Relaxed structures: Re(0001) on Zr-ended Zr2SnC(0001) (211 MAX structure)

The metal film is strained to fit the substrate, and the learned potential PET-MAD placed it. DFT then relaxed the substrate's upper half and the film's two nearest planes, with the rest of the film rigid.

The substrate's slab alone (18 C, 18 Sn and 36 Zr atoms), relaxed in r2SCAN+rVV10:
72
Lattice="-5.0483 8.7439 0 -10.0966 0 0 0 0 32.563" pbc="T T F"
Sn -10.097 1.944 5.5
Sn -6.731 1.944 5.5
Sn -3.366 1.944 5.5
Sn -11.78 4.859 5.5
Sn -8.414 4.859 5.5
Sn -5.049 4.859 5.5
Sn -13.462 7.774 5.5
Sn -10.097 7.774 5.5
Sn -6.731 7.774 5.5
Zr -8.414 0.971 8.073
Zr -5.048 0.971 8.073
Zr -1.683 0.971 8.073
Zr -10.096 3.886 8.073
Zr -6.731 3.886 8.073
Zr -3.365 3.886 8.073
Zr -11.779 6.8 8.073
Zr -8.414 6.8 8.073
Zr -5.048 6.8 8.073
C -6.731 0 9.316
C -3.366 0 9.316
C 0 0 9.316
C -8.414 2.915 9.316
C -5.048 2.915 9.316
C -1.683 2.915 9.316
C -10.097 5.829 9.316
C -6.731 5.829 9.316
C -3.366 5.829 9.316
Zr -10.096 1.943 10.563
Zr -6.731 1.943 10.563
Zr -3.365 1.943 10.563
Zr -11.779 4.858 10.563
Zr -8.414 4.858 10.563
Zr -5.048 4.858 10.563
Zr -13.462 7.772 10.563
Zr -10.096 7.772 10.563
Zr -6.731 7.772 10.563
Sn -8.414 0.972 12.969
Sn -5.048 0.972 12.969
Sn -1.683 0.972 12.969
Sn -10.097 3.886 12.969
Sn -6.731 3.886 12.969
Sn -3.365 3.886 12.969
Sn -11.779 6.801 12.969
Sn -8.414 6.801 12.969
Sn -5.048 6.801 12.969
Zr -10.098 1.939 15.391
Zr -6.732 1.939 15.391
Zr -3.367 1.939 15.391
Zr -11.781 4.854 15.391
Zr -8.415 4.854 15.391
Zr -5.05 4.854 15.391
Zr -13.464 7.768 15.391
Zr -10.098 7.768 15.391
Zr -6.732 7.768 15.391
C -8.415 2.91 16.645
C -5.05 2.91 16.645
C -1.684 2.91 16.645
C -10.098 5.825 16.645
C -6.732 5.825 16.645
C -3.367 5.825 16.645
C -11.781 8.739 16.645
C -8.415 8.739 16.645
C -5.05 8.739 16.645
Zr -8.415 0.967 17.868
Zr -5.05 0.967 17.868
Zr -1.684 0.967 17.868
Zr -10.098 3.882 17.868
Zr -6.733 3.882 17.868
Zr -3.367 3.882 17.868
Zr -11.781 6.796 17.868
Zr -8.415 6.796 17.868
Zr -5.05 6.796 17.868

The strained film alone (52 Re atoms), relaxed in r2SCAN+rVV10:
52
Lattice="-5.0483 8.7439 0 -10.0966 0 0 0 0 32.563" pbc="T T F"
Re -2.475 0.49 20.277
Re -9.853 1.163 20.277
Re -7.135 1.835 20.277
Re -4.417 2.508 20.277
Re -11.795 3.181 20.277
Re -9.077 3.853 20.277
Re -6.358 4.526 20.277
Re -3.64 5.198 20.277
Re -11.018 5.871 20.277
Re -8.3 6.544 20.277
Re -5.582 7.216 20.277
Re -12.96 7.889 20.277
Re -10.242 8.561 20.277
Re -6.749 0.267 22.335
Re -4.031 0.94 22.335
Re -1.313 1.613 22.335
Re -8.691 2.285 22.335
Re -5.973 2.958 22.335
Re -3.254 3.63 22.335
Re -10.632 4.303 22.335
Re -7.914 4.976 22.335
Re -5.196 5.648 22.335
Re -12.574 6.321 22.335
Re -9.856 6.994 22.335
Re -7.138 7.666 22.335
Re -14.516 8.339 22.335
Re -2.477 0.494 24.602
Re -9.855 1.166 24.602
Re -7.137 1.839 24.602
Re -4.419 2.511 24.602
Re -11.797 3.184 24.602
Re -9.079 3.857 24.602
Re -6.36 4.529 24.602
Re -3.642 5.202 24.602
Re -11.02 5.874 24.602
Re -8.302 6.547 24.602
Re -5.584 7.22 24.602
Re -12.962 7.892 24.602
Re -10.244 8.565 24.602
Re -6.749 0.269 26.827
Re -4.031 0.942 26.827
Re -1.312 1.615 26.827
Re -8.69 2.287 26.827
Re -5.972 2.96 26.827
Re -3.254 3.632 26.827
Re -10.632 4.305 26.827
Re -7.914 4.978 26.827
Re -5.196 5.65 26.827
Re -12.574 6.323 26.827
Re -9.855 6.995 26.827
Re -7.137 7.668 26.827
Re -14.515 8.341 26.827
